Relaxed structures from a DFT study of interstitial F at the (011) twin boundary in MnP-type NiSi

They can include metastable forms and reference structures, such as a clean host or a free molecule. Learned potentials proposed many of the starting structures, and made any amorphous part.

A periodic cell (1 F, 48 Ni and 48 Si atoms), relaxed in r2SCAN:
97
Lattice="10.2221 0 0 0 10.034 0 0 0 11.1379" pbc="T T T"
Ni 0.05 0.824 0.175
Ni 5.164 4.145 0.183
Ni 0.041 4.191 0.18
Ni 0.041 7.492 0.18
Ni 5.164 7.539 0.183
Si 6.779 2.524 0.749
Si 1.612 2.591 0.72
Si 1.613 9.094 0.718
Si 1.65 5.841 0.79
Si 6.755 5.841 0.773
Si 6.781 9.159 0.75
F 4.504 0.826 1.661
Si 8.591 0.825 1.685
Si 3.483 4.178 1.701
Si 8.586 4.163 1.695
Si 3.483 7.505 1.7
Si 8.586 7.52 1.696
Si 2.835 0.825 1.759
Ni 10.182 2.498 2.297
Ni 5.091 5.842 2.298
Ni 10.177 5.842 2.284
Ni 10.183 9.184 2.297
Ni 5.176 2.725 2.418
Ni 5.177 8.959 2.418
Ni 7.648 2.486 2.971
Ni 2.468 2.586 3.017
Ni 2.519 5.842 2.973
Ni 7.665 5.84 2.975
Ni 2.467 9.096 3.016
Ni 7.648 9.197 2.972
Si 0.883 0.824 3.609
Si 6.088 0.826 3.638
Si 0.889 4.196 3.574
Si 6.076 4.258 3.639
Si 6.077 7.425 3.639
Si 0.887 7.487 3.575
Si 4.201 2.517 4.505
Si 9.318 2.499 4.499
Si 4.188 5.842 4.507
Si 9.334 5.841 4.495
Si 4.201 9.166 4.504
Si 9.319 9.183 4.5
Ni 2.614 0.824 5.064
Ni 7.744 0.825 5.113
Ni 2.589 4.189 5.084
Ni 7.747 4.183 5.095
Ni 2.588 7.496 5.084
Ni 7.747 7.501 5.095
Ni 0.051 0.825 5.776
Ni 5.16 0.824 5.778
Ni 0.052 4.171 5.765
Ni 5.164 4.185 5.78
Ni 0.052 7.511 5.766
Ni 5.164 7.498 5.779
Si 1.652 2.497 6.332
Si 6.774 2.509 6.34
Si 1.652 9.186 6.332
Si 6.774 9.174 6.34
Si 1.648 5.841 6.358
Si 6.77 5.842 6.367
Si 3.476 0.825 7.277
Si 8.598 0.825 7.3
Si 3.466 4.184 7.267
Si 8.601 4.18 7.28
Si 3.466 7.5 7.267
Si 8.6 7.503 7.28
Ni 5.076 2.535 7.821
Ni 5.076 9.149 7.82
Ni 10.195 2.504 7.856
Ni 5.082 5.842 7.866
Ni 10.191 5.842 7.855
Ni 10.195 9.179 7.856
Ni 2.511 2.506 8.523
Ni 7.65 2.52 8.532
Ni 2.529 5.841 8.546
Ni 7.636 5.841 8.545
Ni 2.51 9.177 8.523
Ni 7.65 9.162 8.532
Si 6.101 0.825 8.956
Si 0.906 0.825 9.104
Si 0.922 4.177 9.117
Si 6.033 4.172 9.127
Si 0.922 7.507 9.118
Si 6.033 7.511 9.126
Si 4.193 2.515 10.007
Si 9.328 5.841 10.036
Si 4.191 9.168 10.006
Si 9.317 2.506 10.056
Si 4.231 5.842 10.061
Si 9.317 9.176 10.055
Ni 2.57 0.827 10.619
Ni 7.743 0.824 10.624
Ni 2.61 4.206 10.627
Ni 7.725 4.195 10.631
Ni 2.61 7.478 10.627
Ni 7.725 7.489 10.631
Ni 5.293 0.823 10.96

A periodic cell (1 F, 48 Ni and 48 Si atoms), relaxed in r2SCAN:
97
Lattice="10.2221 0 0 0 10.034 0 0 0 11.1379" pbc="T T T"
Ni 0.044 0.816 0.192
Ni 5.169 0.793 0.204
Ni 0.044 4.172 0.192
Ni 5.17 4.193 0.204
Ni 0.117 7.511 0.185
Ni 5.008 7.511 0.3
Si 1.64 2.494 0.766
Si 6.767 2.494 0.753
Si 1.657 5.83 0.775
Si 1.658 9.191 0.775
Si 6.779 5.862 0.875
Si 6.778 9.159 0.874
Si 3.474 0.817 1.698
Si 8.591 0.813 1.711
Si 3.474 4.171 1.697
Si 8.591 4.174 1.711
Si 3.438 7.51 1.768
Si 8.65 7.511 1.826
Ni 5.076 2.494 2.258
Ni 10.188 2.493 2.27
Ni 5.071 5.822 2.342
Ni 10.208 5.838 2.308
Ni 5.071 9.2 2.341
Ni 10.208 9.184 2.308
Ni 2.512 2.494 2.945
Ni 7.643 2.493 2.944
Ni 2.524 5.826 2.989
Ni 7.642 5.81 3.033
Ni 2.525 9.195 2.989
Ni 7.642 9.21 3.033
Si 0.926 0.831 3.541
Si 0.925 4.157 3.54
Si 6.022 0.857 3.553
Si 6.023 4.131 3.554
Si 0.936 7.511 3.577
Si 6.043 7.51 3.558
Si 4.183 2.493 4.435
Si 9.345 2.493 4.445
Si 4.211 5.823 4.52
Si 9.333 5.833 4.507
Si 4.212 9.197 4.52
Si 9.333 9.188 4.508
Ni 7.736 0.881 5.021
Ni 7.737 4.106 5.021
Ni 2.596 0.827 5.06
Ni 2.595 4.16 5.059
Ni 2.626 7.511 5.087
Ni 7.703 7.511 5.101
Ni 0.076 0.838 5.734
Ni 5.138 0.885 5.733
Ni 0.076 4.149 5.734
Ni 5.138 4.101 5.733
Ni 0.037 7.511 5.761
Ni 5.187 7.51 5.801
Si 1.649 2.494 6.339
Si 6.759 2.494 6.345
Si 6.759 5.731 6.251
Si 1.649 5.839 6.327
Si 1.648 9.182 6.328
Si 6.759 9.29 6.252
Si 3.427 0.876 7.241
Si 8.621 0.891 7.201
Si 3.426 4.111 7.24
Si 8.621 4.095 7.2
Si 3.472 7.511 7.298
Si 8.606 7.511 7.318
Ni 5.032 5.671 7.778
Ni 10.193 5.831 7.846
Ni 10.192 9.192 7.846
Ni 5.033 9.351 7.78
Ni 5.078 2.493 7.882
Ni 10.205 2.492 7.866
Si 6.219 7.511 8.063
Ni 7.676 5.671 8.43
Ni 7.675 9.348 8.431
Ni 7.638 2.493 8.543
Ni 2.509 5.817 8.518
Ni 2.509 9.204 8.518
Ni 2.507 2.494 8.561
Si 0.905 0.815 9.14
Si 0.904 4.172 9.139
Si 0.924 7.511 9.115
Si 6.028 0.822 9.165
Si 6.027 4.165 9.165
F 6.228 7.504 9.74
Si 9.312 5.839 10.039
Si 9.312 9.182 10.039
Si 4.213 2.494 10.079
Si 9.299 2.494 10.077
Si 4.149 5.802 10.053
Si 4.15 9.218 10.053
Ni 2.596 0.834 10.64
Ni 2.595 4.154 10.641
Ni 2.608 7.51 10.635
Ni 7.714 0.781 10.662
Ni 7.714 4.207 10.662
Ni 7.91 7.511 10.912

A periodic cell (1 F, 48 Ni and 48 Si atoms), relaxed in r2SCAN:
97
Lattice="10.2221 0 0 0 10.034 0 0 0 11.1379" pbc="T T T"
Si 6.168 0.831 0.281
Si 1.043 0.87 0.315
Si 1.093 4.101 0.266
Si 6.175 4.164 0.301
Si 6.182 7.536 0.306
F 1.12 8.132 0.81
Ni 2.69 2.501 0.892
Ni 7.76 2.507 0.881
Ni 2.792 5.746 0.894
Ni 7.753 5.845 0.904
Ni 7.76 9.208 0.901
Ni 2.802 9.431 0.962
Ni 0.099 2.544 1.585
Ni 5.24 2.501 1.575
Ni 0.063 5.663 1.581
Ni 5.248 5.843 1.573
Ni 5.263 9.207 1.569
Ni 10.134 9.424 1.711
Si 3.633 7.559 2.109
Si 3.661 0.907 2.242
Si 8.67 0.914 2.214
Si 3.655 4.135 2.201
Si 8.674 4.153 2.189
Si 8.74 7.511 2.168
Si 1.796 2.526 3.097
Si 6.894 2.521 3.112
Si 1.774 5.854 3.062
Si 6.906 5.879 3.102
Si 6.909 9.198 3.104
Si 1.774 9.297 3.128
Ni 5.325 0.849 3.706
Ni 0.174 0.914 3.735
Ni 0.176 4.159 3.688
Ni 5.322 4.184 3.69
Ni 0.195 7.548 3.672
Ni 5.286 7.541 3.666
Ni 2.735 7.536 4.32
Ni 7.849 0.848 4.381
Ni 2.753 0.883 4.406
Ni 2.749 4.192 4.356
Ni 7.85 4.196 4.37
Ni 7.863 7.537 4.366
Si 4.357 5.868 4.917
Si 9.462 5.863 4.923
Si 4.336 9.203 4.935
Si 9.466 9.221 4.943
Si 4.356 2.528 4.964
Si 9.443 2.536 4.988
Si 6.17 0.838 5.889
Si 1.058 0.852 5.907
Si 1.056 4.178 5.858
Si 6.173 4.181 5.884
Si 1.069 7.528 5.85
Si 6.172 7.537 5.861
Ni 2.671 5.839 6.398
Ni 7.775 5.857 6.449
Ni 7.778 9.206 6.449
Ni 2.666 2.518 6.464
Ni 7.761 2.512 6.463
Ni 2.662 9.207 6.452
Ni 5.214 2.502 7.145
Ni 0.092 5.855 7.111
Ni 5.235 5.859 7.121
Ni 0.121 9.188 7.145
Ni 5.218 9.202 7.132
Ni 0.107 2.529 7.155
Si 3.647 7.514 7.647
Si 3.605 0.834 7.731
Si 8.742 0.838 7.718
Si 3.644 4.182 7.699
Si 8.722 4.184 7.714
Si 8.706 7.53 7.701
Si 1.811 5.801 8.534
Si 6.895 2.497 8.633
Si 6.904 5.851 8.646
Si 6.904 9.212 8.641
Si 1.797 2.51 8.651
Si 1.81 9.173 8.672
Ni 0.196 0.845 9.235
Ni 5.299 0.831 9.227
Ni 0.187 4.177 9.223
Ni 5.317 4.169 9.228
Ni 0.169 7.522 9.185
Ni 5.317 7.532 9.224
Ni 2.845 7.407 9.791
Ni 2.739 0.842 9.922
Ni 7.845 0.857 9.908
Ni 7.842 4.142 9.91
Ni 2.771 4.18 9.896
Ni 7.847 7.543 9.914
Si 9.315 5.82 10.439
Si 4.362 2.501 10.502
Si 9.454 2.505 10.507
Si 4.438 5.839 10.502
Si 4.332 9.191 10.487
Si 9.397 9.255 10.471
Si 1.149 6.77 11.047

A periodic cell (1 F, 48 Ni and 48 Si atoms), relaxed in r2SCAN:
97
Lattice="10.2221 0 0 0 10.034 0 0 0 11.1379" pbc="T T T"
Ni 7.493 2.452 0.547
Ni 2.452 2.553 0.503
Ni 2.451 5.876 0.502
Ni 7.493 5.975 0.548
Ni 2.468 9.229 0.507
Ni 7.545 9.232 0.504
Si 5.913 0.843 1.107
Si 5.909 4.213 1.14
Si 5.914 7.585 1.106
Si 0.88 0.781 1.17
Si 0.892 4.215 1.169
Si 0.879 7.648 1.171
Si 4.122 2.539 2.031
Si 9.227 2.522 2.036
Si 4.121 5.889 2.031
Si 9.226 5.907 2.036
Si 4.138 9.231 2.027
Si 9.214 9.232 2.038
Ni 2.55 0.856 2.627
Ni 7.614 0.851 2.615
Ni 2.547 4.215 2.645
Ni 7.64 4.214 2.595
Ni 2.55 7.573 2.627
Ni 7.614 7.578 2.616
Ni 5.078 0.867 3.297
Ni 10.19 0.853 3.311
Ni 5.076 4.215 3.308
Ni 10.186 4.214 3.31
Ni 5.077 7.561 3.297
Ni 10.189 7.575 3.312
Si 1.577 2.53 3.872
Si 6.678 2.541 3.863
Si 1.577 5.899 3.872
Si 6.678 5.887 3.863
Si 1.574 9.231 3.899
Si 6.673 9.231 3.889
Si 3.404 0.859 4.812
Si 8.491 0.856 4.798
Si 3.401 4.215 4.831
Si 8.502 4.215 4.809
Si 3.404 7.569 4.812
Si 8.491 7.574 4.799
Ni 4.999 2.534 5.388
Ni 10.101 2.505 5.351
Ni 4.998 5.894 5.388
Ni 10.101 5.925 5.352
Ni 4.994 9.232 5.386
Ni 10.107 9.231 5.398
Ni 2.454 2.518 6.063
Ni 7.536 2.533 6.054
Ni 2.453 5.91 6.064
Ni 7.537 5.896 6.055
Ni 2.44 9.231 6.077
Ni 7.555 9.231 6.078
Si 0.905 4.214 6.487
Si 5.948 0.863 6.65
Si 5.932 4.214 6.636
Si 5.948 7.566 6.649
Si 0.837 0.867 6.658
Si 0.837 7.562 6.658
Si 9.217 2.523 7.538
Si 9.219 5.904 7.539
Si 4.121 2.532 7.587
Si 4.12 5.896 7.587
Si 4.132 9.231 7.567
Si 9.257 9.232 7.592
Ni 2.529 0.845 8.163
Ni 7.636 0.834 8.159
Ni 2.547 4.214 8.156
Ni 7.595 4.217 8.151
Ni 2.529 7.585 8.162
Ni 7.636 7.596 8.159
Ni 0.096 4.212 8.492
Ni 5.066 0.848 8.85
Ni 5.076 4.213 8.845
Ni 5.067 7.581 8.849
Ni 10.19 0.895 8.852
Ni 10.189 7.535 8.852
Si 6.638 2.45 9.388
Si 1.584 2.514 9.42
Si 1.582 5.914 9.418
Si 6.638 5.981 9.39
Si 1.559 9.231 9.443
Si 6.676 9.231 9.459
F 9.528 4.216 10.331
Si 3.389 0.875 10.366
Si 8.509 0.861 10.37
Si 3.394 4.214 10.354
Si 7.86 4.214 10.429
Si 3.39 7.553 10.364
Si 8.508 7.568 10.37
Ni 4.986 2.54 10.966
Ni 4.986 5.888 10.966
Ni 4.98 9.232 10.953
Ni 10.116 9.231 10.967
Ni 10.202 2.315 11.087
Ni 10.201 6.115 11.087

A periodic cell (48 Ni and 48 Si atoms), relaxed in r2SCAN:
96
Lattice="10.2221 0 0 0 10.034 0 0 0 11.1379" pbc="T T T"
Ni 2.437 2.541 0.502
Ni 7.548 2.541 0.502
Ni 2.437 5.886 0.502
Ni 7.549 5.886 0.502
Ni 2.437 9.231 0.502
Ni 7.549 9.231 0.502
Si 0.835 0.87 1.09
Si 5.946 0.87 1.09
Si 0.835 4.215 1.09
Si 5.946 4.215 1.09
Si 0.835 7.559 1.09
Si 5.946 7.559 1.09
Si 4.119 2.542 2.018
Si 9.229 2.542 2.018
Si 4.119 5.886 2.018
Si 9.229 5.886 2.018
Si 4.119 9.231 2.018
Si 9.23 9.231 2.018
Ni 2.516 0.87 2.606
Ni 7.627 0.87 2.606
Ni 2.516 4.215 2.606
Ni 7.627 4.215 2.606
Ni 2.516 7.559 2.606
Ni 7.627 7.559 2.606
Ni 5.072 0.869 3.287
Ni 10.183 0.869 3.287
Ni 5.072 4.214 3.287
Ni 10.183 4.214 3.287
Ni 5.072 7.559 3.287
Ni 10.183 7.559 3.287
Si 1.563 2.542 3.874
Si 6.674 2.542 3.874
Si 1.563 5.887 3.874
Si 6.674 5.887 3.874
Si 1.563 9.231 3.875
Si 6.674 9.231 3.875
Si 3.39 0.87 4.802
Si 8.501 0.87 4.802
Si 3.39 4.214 4.802
Si 8.501 4.214 4.802
Si 3.39 7.559 4.802
Si 8.501 7.559 4.802
Ni 4.992 2.542 5.39
Ni 10.104 2.542 5.39
Ni 4.992 5.887 5.39
Ni 10.104 5.887 5.39
Ni 4.992 9.232 5.39
Ni 10.104 9.232 5.39
Ni 2.437 2.542 6.071
Ni 7.549 2.542 6.071
Ni 2.437 5.886 6.071
Ni 7.549 5.886 6.071
Ni 2.437 9.231 6.071
Ni 7.549 9.231 6.071
Si 0.835 0.87 6.659
Si 5.946 0.87 6.659
Si 0.835 4.215 6.659
Si 5.946 4.215 6.659
Si 0.835 7.559 6.659
Si 5.946 7.559 6.659
Si 4.119 2.542 7.587
Si 9.229 2.542 7.587
Si 4.119 5.886 7.587
Si 9.229 5.886 7.587
Si 4.119 9.231 7.587
Si 9.23 9.231 7.587
Ni 2.516 0.87 8.175
Ni 7.627 0.87 8.175
Ni 2.516 4.215 8.175
Ni 7.627 4.215 8.175
Ni 2.516 7.559 8.175
Ni 7.627 7.559 8.175
Ni 5.072 0.869 8.855
Ni 10.183 0.869 8.855
Ni 5.072 4.214 8.855
Ni 10.183 4.214 8.856
Ni 5.072 7.559 8.855
Ni 10.183 7.559 8.855
Si 1.563 2.542 9.444
Si 6.674 2.542 9.444
Si 1.563 5.887 9.444
Si 6.674 5.887 9.444
Si 1.563 9.231 9.443
Si 6.674 9.231 9.443
Si 3.39 0.87 10.371
Si 8.501 0.87 10.371
Si 3.39 4.214 10.371
Si 8.501 4.214 10.371
Si 3.39 7.559 10.371
Si 8.501 7.559 10.371
Ni 4.992 2.542 10.959
Ni 10.104 2.542 10.959
Ni 4.992 5.887 10.959
Ni 10.104 5.887 10.959
Ni 4.992 9.232 10.959
Ni 10.104 9.232 10.959

A periodic cell (1 F, 80 Ni and 80 Si atoms), relaxed in r2SCAN with the first 24 atoms held:
161
Lattice="5.111 6.4961 0 -5.111 6.4961 0 0 0 28.746" pbc="T T T"
Ni 1.278 2.086 0
Ni -1.278 2.733 0
Ni -1.278 5.334 0
Ni 3.833 5.334 0
Ni -3.833 5.981 0
Ni 1.278 5.981 0
Ni 1.278 8.582 0
Ni -1.278 9.229 0
Si -0.401 0.762 0.951
Si 0.401 4.01 0.951
Si -0.401 7.258 0.951
Si 0.401 10.507 0.951
Si -2.846 5.54 1.96
Si 2.265 5.54 1.96
Si -2.265 8.788 1.96
Si 2.846 8.788 1.96
Si -0.291 2.292 26.787
Si 0.291 5.54 26.787
Si -0.291 8.788 26.787
Si 0.291 12.036 26.787
Si -2.956 4.011 27.796
Si 2.155 4.01 27.796
Si -2.155 7.258 27.796
Si 2.956 7.258 27.796
Ni -1.217 4.214 2.67
Ni -3.894 7.462 2.669
Ni 1.217 7.463 2.671
Ni -1.217 10.709 2.669
Ni 1.319 3.667 3.06
Ni -1.316 6.913 3.058
Ni 3.794 6.914 3.063
Ni 1.316 10.162 3.062
Si -0.344 2.348 3.818
Si 0.347 5.596 3.819
Si -0.346 8.843 3.823
Si 0.344 12.092 3.82
Si -2.182 3.991 4.768
Si 2.929 3.998 4.768
Si -2.922 7.244 4.766
Si 2.182 7.245 4.772
Ni 1.245 2.702 5.556
Ni -1.236 5.944 5.552
Ni 3.868 5.948 5.563
Ni 1.239 9.194 5.563
Ni -1.314 2.108 5.888
Ni -3.791 5.356 5.887
Ni 1.316 5.359 5.895
Ni -1.318 8.61 5.897
Si 0.375 0.815 6.653
Si -0.361 4.054 6.665
Si 0.359 7.306 6.671
Si -0.37 10.56 6.669
Si -2.178 5.687 7.62
Si 2.901 5.704 7.635
Si 2.198 8.925 7.626
Si -2.914 8.957 7.63
Ni 1.231 4.388 8.415
Ni -1.245 7.642 8.399
Ni 3.888 7.65 8.38
Ni 1.255 10.879 8.367
Ni -1.311 3.795 8.736
Ni -3.762 7.07 8.724
Ni 1.299 7.056 8.749
Ni -1.321 10.312 8.75
Si -0.306 12.267 9.425
Si -0.403 5.752 9.53
Si 0.35 9.01 9.515
Si 0.376 2.499 9.565
Si -2.904 4.145 10.463
Si 2.181 4.143 10.504
Si -2.218 7.418 10.495
Si 2.927 7.359 10.472
Ni 1.183 6.09 11.22
Ni -1.256 2.816 11.255
Ni -3.854 6.081 11.292
Ni -1.239 9.343 11.299
Ni 3.888 5.469 11.36
Ni -1.371 5.517 11.64
Ni 1.346 8.714 11.558
Ni 1.358 2.288 11.692
Si -0.368 7.472 12.326
Si 0.387 10.633 12.307
Si -0.288 0.953 12.377
Si 0.237 4.143 12.38
F 3.258 5.432 13.366
Si -2.983 5.705 13.432
Si 1.625 5.86 13.384
Si 2.901 8.957 13.397
Si -2.115 8.978 13.502
Ni -1.255 6.959 14.334
Ni 1.218 3.731 14.38
Ni -1.32 4.366 14.408
Ni -3.831 7.609 14.418
Ni 1.253 10.255 14.363
Ni 3.91 7.207 14.462
Ni 1.356 7.619 14.642
Ni -1.252 10.642 14.888
Si -0.39 2.513 15.429
Si 0.332 5.649 15.449
Si -0.34 8.799 15.444
Si 0.391 12.194 15.425
Si -2.282 7.337 16.336
Si -2.859 4.1 16.363
Si 2.184 4.127 16.418
Si 2.904 7.371 16.435
Ni 1.219 2.182 17.154
Ni -1.244 5.423 17.178
Ni 3.885 5.431 17.16
Ni 1.236 8.663 17.177
Ni -1.32 2.76 17.542
Ni -3.78 5.995 17.517
Ni 1.297 6.008 17.514
Ni -1.326 9.245 17.488
Si -0.35 0.807 18.282
Si 0.353 4.064 18.291
Si -0.38 7.321 18.273
Si 0.358 10.552 18.266
Si -2.193 5.692 19.249
Si 2.914 5.693 19.228
Si -2.914 8.938 19.225
Si 2.193 8.94 19.251
Ni -1.24 3.747 20.03
Ni -3.872 6.995 20.019
Ni 1.234 6.996 20.012
Ni -1.242 10.245 20.009
Ni 1.318 4.332 20.361
Ni -1.322 7.585 20.359
Ni 3.795 7.579 20.363
Ni 1.313 10.831 20.355
Si 0.363 2.386 21.123
Si -0.362 5.638 21.125
Si 0.356 8.886 21.119
Si -0.365 12.13 21.119
Si -2.194 4.027 22.093
Si 2.921 4.023 22.086
Si -2.919 7.271 22.091
Si 2.186 7.274 22.086
Ni -1.24 2.077 22.854
Ni -3.875 5.326 22.858
Ni 1.239 5.326 22.856
Ni -1.239 8.573 22.86
Ni 1.314 2.667 23.192
Ni -1.314 5.915 23.196
Ni 3.795 5.917 23.187
Ni 1.311 9.164 23.19
Si 0.368 0.719 23.979
Si -0.37 3.965 23.98
Si 0.371 7.215 23.981
Si -0.373 10.464 23.979
Si -2.903 5.587 24.93
Si 2.21 5.586 24.928
Si -2.21 8.835 24.93
Si 2.9 8.834 24.927
Ni 1.24 3.658 25.687
Ni -1.24 6.906 25.688
Ni 3.871 6.906 25.686
Ni 1.239 10.154 25.686
Ni -1.338 4.209 26.075
Ni -3.774 7.458 26.075
Ni 1.338 7.457 26.077
Ni -1.338 10.706 26.077

A periodic cell (1 F, 80 Ni and 80 Si atoms), relaxed in r2SCAN with the first 24 atoms held:
161
Lattice="5.111 6.4961 0 -5.111 6.4961 0 0 0 28.746" pbc="T T T"
Ni 1.278 2.086 0
Ni -1.278 2.733 0
Ni -1.278 5.334 0
Ni 3.833 5.334 0
Ni -3.833 5.981 0
Ni 1.278 5.981 0
Ni 1.278 8.582 0
Ni -1.278 9.229 0
Si -0.401 0.762 0.951
Si 0.401 4.01 0.951
Si -0.401 7.258 0.951
Si 0.401 10.507 0.951
Si -2.846 5.54 1.96
Si 2.265 5.54 1.96
Si -2.265 8.788 1.96
Si 2.846 8.788 1.96
Si -0.291 2.292 26.787
Si 0.291 5.54 26.787
Si -0.291 8.788 26.787
Si 0.291 12.036 26.787
Si -2.956 4.011 27.796
Si 2.155 4.01 27.796
Si -2.155 7.258 27.796
Si 2.956 7.258 27.796
Ni -1.221 4.211 2.667
Ni -3.896 7.46 2.667
Ni 1.213 7.46 2.666
Ni -1.22 10.707 2.669
Ni 1.311 3.661 3.058
Ni -1.322 6.91 3.059
Ni 3.79 6.909 3.058
Ni 1.312 10.157 3.058
Si -0.353 2.342 3.814
Si 0.337 5.59 3.814
Si -0.352 8.837 3.818
Si 0.341 12.087 3.814
Si -2.195 3.979 4.763
Si 2.915 3.976 4.762
Si -2.936 7.227 4.765
Si 2.171 7.225 4.762
Ni 3.855 5.926 5.543
Ni 1.226 2.683 5.552
Ni -1.253 5.928 5.555
Ni 1.229 9.175 5.551
Ni -1.334 2.089 5.881
Ni -3.806 5.338 5.887
Ni 1.3 5.337 5.884
Ni -1.332 8.586 5.89
Si 0.344 0.79 6.645
Si -0.381 10.537 6.647
Si -0.387 4.036 6.655
Si 0.35 7.287 6.657
Si -2.208 5.656 7.623
Si 2.894 5.663 7.613
Si -2.941 8.904 7.62
Si 2.18 8.908 7.62
Ni 1.211 4.352 8.372
Ni -1.263 7.602 8.385
Ni 3.855 7.611 8.381
Ni 1.221 10.854 8.377
Ni -1.337 3.775 8.737
Ni -3.818 7.017 8.713
Ni 1.295 7.018 8.732
Ni -1.341 10.266 8.711
Si 0.332 2.463 9.523
Si -0.384 5.72 9.521
Si 0.344 8.969 9.486
Si -0.384 12.215 9.474
Si 2.163 4.103 10.44
Si -2.948 4.093 10.469
Si -2.261 7.347 10.452
Si 2.902 7.345 10.463
Ni -3.925 6.027 11.229
Ni 1.226 6.034 11.246
Ni -1.276 9.296 11.184
Ni -1.277 2.78 11.259
Ni 3.766 5.445 11.528
Ni 1.294 2.228 11.616
Ni -1.382 5.473 11.594
Ni 1.303 8.703 11.563
Si 0.301 4.139 12.275
Si -0.391 7.442 12.256
Si -0.317 0.868 12.398
Si 0.254 10.616 12.354
Si -3.066 5.706 13.348
Si 2.305 5.705 13.324
Si 2.901 8.849 13.325
Si -2.174 8.977 13.32
Ni -1.382 4.307 14.015
Ni 1.176 7.646 14.043
Ni -1.418 7.048 14.22
Ni 1.278 3.677 14.298
Ni -3.88 7.621 14.344
Ni 1.245 10.225 14.34
Ni 3.827 7.01 14.42
Ni -1.273 10.845 14.366
Si 0.249 5.669 14.513
Si -0.456 2.512 15.307
Si -0.371 8.885 15.328
Si 0.396 12.187 15.333
F 0.296 5.753 16.143
Si -2.801 4.12 16.291
Si 2.422 4.051 16.288
Si -2.253 7.31 16.322
Si 2.905 7.43 16.415
Ni 1.249 2.252 17.03
Ni 3.931 5.479 17.108
Ni 1.23 8.704 17.134
Ni -1.336 5.408 17.403
Ni -3.816 6.014 17.447
Ni -1.291 2.809 17.481
Ni -1.269 9.203 17.478
Ni 1.531 6.032 17.716
Si -0.304 0.889 18.246
Si 0.369 10.57 18.245
Si 0.415 4.075 18.295
Si -0.306 7.3 18.35
Si -2.896 8.946 19.172
Si 2.203 8.959 19.215
Si -2.236 5.735 19.323
Si 3.015 5.711 19.277
Ni -1.231 3.767 20.005
Ni -3.885 7.036 20.027
Ni -1.213 10.242 20.019
Ni 1.285 7.023 20.076
Ni 1.356 4.349 20.358
Ni -1.313 7.615 20.398
Ni 3.821 7.609 20.352
Ni 1.314 10.847 20.358
Si 0.38 2.425 21.114
Si -0.335 5.653 21.115
Si 0.386 8.901 21.139
Si -0.344 12.152 21.138
Si -2.182 4.041 22.078
Si 2.938 4.036 22.09
Si -2.923 7.295 22.105
Si 2.222 7.301 22.118
Ni -1.216 2.104 22.858
Ni -3.861 5.336 22.868
Ni 1.257 5.346 22.857
Ni -1.229 8.588 22.866
Ni 1.322 2.691 23.193
Ni -1.303 5.933 23.181
Ni 3.812 5.927 23.201
Ni 1.332 9.184 23.208
Si 0.379 0.737 23.987
Si -0.363 3.991 23.981
Si 0.381 7.23 23.982
Si -0.363 10.471 23.988
Si -2.892 5.591 24.932
Si 2.216 5.592 24.931
Si -2.208 8.84 24.931
Si 2.912 8.839 24.932
Ni 1.242 3.665 25.688
Ni -1.234 6.911 25.685
Ni 3.877 6.909 25.692
Ni 1.246 10.159 25.691
Ni -1.334 4.212 26.08
Ni -3.769 7.46 26.083
Ni 1.341 7.46 26.082
Ni -1.336 10.707 26.081
